Relaxed crystal structures

MgHgO2 (R-3m), relaxed in B3LYP:
{"group": "R-3m", "cell": {"a": 3.254, "c": 18.12}, "sites": [["Mg", "3a", 0, 0, 0], ["Hg", "3b", 0, 0, 0.5], ["O", "6c", 0, 0, 0.3905]]}

PbMg8Hg7O16 (C2/m), relaxed in B3LYP:
{"group": "C2/m", "cell": {"a": 11.301, "b": 13.053, "c": 7.185, "beta": 121.75}, "sites": [["Pb", "2a", 0, 0, 0], ["Mg", "2c", 0, 0, 0.5], ["Mg", "2d", 0, 0.5, 0.5], ["Mg", "4h", 0, 0.2515, 0.5], ["Mg", "8j", 0.2491, 0.3767, 0.4916], ["Hg", "2b", 0, 0.5, 0], ["Hg", "4g", 0, 0.2513, 0], ["Hg", "8j", 0.2484, 0.373, 0.9932], ["O", "4i", 0.1187, 0, 0.361], ["O", "4i", 0.3964, 0, 0.6768], ["O", "8j", 0.1092, 0.2505, 0.3265], ["O", "8j", 0.1412, 0.1294, 0.6815], ["O", "8j", 0.1406, 0.376, 0.6678]]}

Mg8Hg7GeO16 (C2/m), relaxed in B3LYP:
{"group": "C2/m", "cell": {"a": 11.256, "b": 13.002, "c": 7.097, "beta": 121.89}, "sites": [["Mg", "2a", 0, 0, 0], ["Mg", "2b", 0, 0.5, 0], ["Mg", "4g", 0, 0.2501, 0], ["Mg", "8j", 0.2494, 0.1256, 0.0001], ["Hg", "2c", 0, 0, 0.5], ["Hg", "4h", 0, 0.2512, 0.5], ["Hg", "8j", 0.2483, 0.3759, 0.4982], ["Ge", "2d", 0, 0.5, 0.5], ["O", "4i", 0.1111, 0, 0.8303], ["O", "4i", 0.3973, 0, 0.1927], ["O", "8j", 0.1098, 0.25, 0.8295], ["O", "8j", 0.1405, 0.1252, 0.1718], ["O", "8j", 0.14, 0.376, 0.1679]]}

SrMg7Hg8O16 (C2/m), relaxed in B3LYP:
{"group": "C2/m", "cell": {"a": 11.558, "b": 13.315, "c": 7.186, "beta": 122.27}, "sites": [["Sr", "2a", 0, 0, 0], ["Mg", "2b", 0, 0.5, 0], ["Mg", "4g", 0, 0.2553, 0], ["Mg", "8j", 0.2415, 0.3722, 0.9976], ["Hg", "2c", 0, 0, 0.5], ["Hg", "2d", 0, 0.5, 0.5], ["Hg", "4h", 0, 0.2474, 0.5], ["Hg", "8j", 0.2412, 0.3707, 0.4894], ["O", "4i", 0.1318, 0, 0.8222], ["O", "4i", 0.3914, 0, 0.1738], ["O", "8j", 0.1063, 0.2472, 0.8279], ["O", "8j", 0.1351, 0.3769, 0.1636], ["O", "8j", 0.1573, 0.1417, 0.1854]]}

Mg9Hg7O16 (C2/m), no spin, relaxed in B3LYP:
{"group": "C2/m", "cell": {"a": 11.244, "b": 12.984, "c": 7.084, "beta": 122}, "sites": [["Mg", "2a", 0, 0, 0], ["Mg", "2b", 0, 0.5, 0], ["Mg", "4g", 0, 0.2498, 0], ["Mg", "8j", 0.2551, 0.1222, 0.0078], ["Hg", "2c", 0, 0, 0.5], ["Hg", "4h", 0, 0.2506, 0.5], ["Hg", "8j", 0.2485, 0.3758, 0.4983], ["Mg", "2d", 0, 0.5, 0.5], ["O", "4i", 0.1106, 0, 0.8302], ["O", "4i", 0.3979, 0, 0.1934], ["O", "8j", 0.1094, 0.2496, 0.8293], ["O", "8j", 0.1409, 0.1247, 0.1724], ["O", "8j", 0.1398, 0.3753, 0.1692]]}

Mg7Hg9O16 (C2/m), no spin, relaxed in B3LYP:
{"group": "C2/m", "cell": {"a": 11.466, "b": 13.23, "c": 7.157, "beta": 121.99}, "sites": [["Hg", "2a", 0, 0, 0], ["Mg", "2b", 0, 0.5, 0], ["Mg", "4g", 0, 0.2532, 0], ["Mg", "8j", 0.2442, 0.3731, 0.9977], ["Hg", "2c", 0, 0, 0.5], ["Hg", "2d", 0, 0.5, 0.5], ["Hg", "4h", 0, 0.2482, 0.5], ["Hg", "8j", 0.2434, 0.3718, 0.4916], ["O", "4i", 0.1281, 0, 0.8242], ["O", "4i", 0.3912, 0, 0.1734], ["O", "8j", 0.1076, 0.2481, 0.8279], ["O", "8j", 0.1364, 0.3766, 0.1654], ["O", "8j", 0.1534, 0.1387, 0.1817]]}

Mg8Hg7SiO16 (C2/m), relaxed in B3LYP:
{"group": "C2/m", "cell": {"a": 11.247, "b": 13.023, "c": 7.055, "beta": 121.85}, "sites": [["Mg", "2a", 0, 0, 0], ["Mg", "2b", 0, 0.5, 0], ["Mg", "4g", 0, 0.2513, 0], ["Mg", "8j", 0.2457, 0.1288, 0.9989], ["Hg", "2c", 0, 0, 0.5], ["Hg", "4h", 0, 0.2534, 0.5], ["Hg", "8j", 0.2463, 0.3777, 0.4943], ["Si", "2d", 0, 0.5, 0.5], ["O", "4i", 0.1147, 0, 0.8341], ["O", "4i", 0.4111, 0, 0.2324], ["O", "8j", 0.11, 0.2507, 0.8311], ["O", "8j", 0.1399, 0.1259, 0.173], ["O", "8j", 0.1401, 0.3787, 0.1606]]}

Mg8Hg7ZnO16 (C2/m), relaxed in B3LYP:
{"group": "C2/m", "cell": {"a": 11.25, "b": 12.983, "c": 7.07, "beta": 122.07}, "sites": [["Mg", "2a", 0, 0, 0], ["Mg", "2b", 0, 0.5, 0], ["Mg", "4g", 0, 0.2502, 0], ["Mg", "8j", 0.2471, 0.3759, 0.9928], ["Hg", "2c", 0, 0, 0.5], ["Hg", "4h", 0, 0.251, 0.5], ["Hg", "8j", 0.248, 0.3763, 0.4963], ["Zn", "2d", 0, 0.5, 0.5], ["O", "4i", 0.1123, 0, 0.8319], ["O", "4i", 0.4001, 0, 0.2022], ["O", "8j", 0.1097, 0.2497, 0.83], ["O", "8j", 0.1398, 0.3767, 0.1658], ["O", "8j", 0.1407, 0.1252, 0.1731]]}

Mg8Hg7SnO16 (C2/m), relaxed in B3LYP:
{"group": "C2/m", "cell": {"a": 11.276, "b": 13.023, "c": 7.15, "beta": 121.8}, "sites": [["Mg", "2a", 0, 0, 0], ["Mg", "2b", 0, 0.5, 0], ["Mg", "4g", 0, 0.2492, 0], ["Mg", "8j", 0.2493, 0.1243, 0.9951], ["Hg", "2c", 0, 0, 0.5], ["Hg", "4h", 0, 0.2499, 0.5], ["Hg", "8j", 0.2499, 0.3745, 0.5028], ["Sn", "2d", 0, 0.5, 0.5], ["O", "4i", 0.1071, 0, 0.8262], ["O", "4i", 0.3877, 0, 0.1607], ["O", "8j", 0.1094, 0.2497, 0.8279], ["O", "8j", 0.1406, 0.1245, 0.1697], ["O", "8j", 0.1407, 0.3732, 0.1752]]}

Mg7Hg8CdO16 (C2/m), relaxed in B3LYP:
{"group": "C2/m", "cell": {"a": 11.416, "b": 13.176, "c": 7.149, "beta": 121.96}, "sites": [["Mg", "2a", 0, 0, 0], ["Mg", "4g", 0, 0.2475, 0], ["Mg", "8j", 0.2455, 0.1265, 0.9982], ["Hg", "2c", 0, 0, 0.5], ["Hg", "2d", 0, 0.5, 0.5], ["Hg", "4h", 0, 0.2515, 0.5], ["Hg", "8j", 0.2452, 0.1273, 0.4936], ["Cd", "2b", 0, 0.5, 0], ["O", "4i", 0.1089, 0, 0.827], ["O", "4i", 0.3767, 0, 0.1745], ["O", "8j", 0.1081, 0.2514, 0.828], ["O", "8j", 0.1375, 0.1238, 0.167], ["O", "8j", 0.1499, 0.365, 0.1792]]}

CaMg7Hg8O16 (C2/m), relaxed in B3LYP:
{"group": "C2/m", "cell": {"a": 11.446, "b": 13.205, "c": 7.158, "beta": 122.11}, "sites": [["Ca", "2a", 0, 0, 0], ["Mg", "2b", 0, 0.5, 0], ["Mg", "4g", 0, 0.2532, 0], ["Mg", "8j", 0.2447, 0.3733, 0.9983], ["Hg", "2c", 0, 0, 0.5], ["Hg", "2d", 0, 0.5, 0.5], ["Hg", "4h", 0, 0.2484, 0.5], ["Hg", "8j", 0.2446, 0.3724, 0.4931], ["O", "4i", 0.1237, 0, 0.8251], ["O", "4i", 0.3911, 0, 0.1729], ["O", "8j", 0.1078, 0.2483, 0.8282], ["O", "8j", 0.1371, 0.3762, 0.1663], ["O", "8j", 0.1507, 0.1355, 0.1801]]}
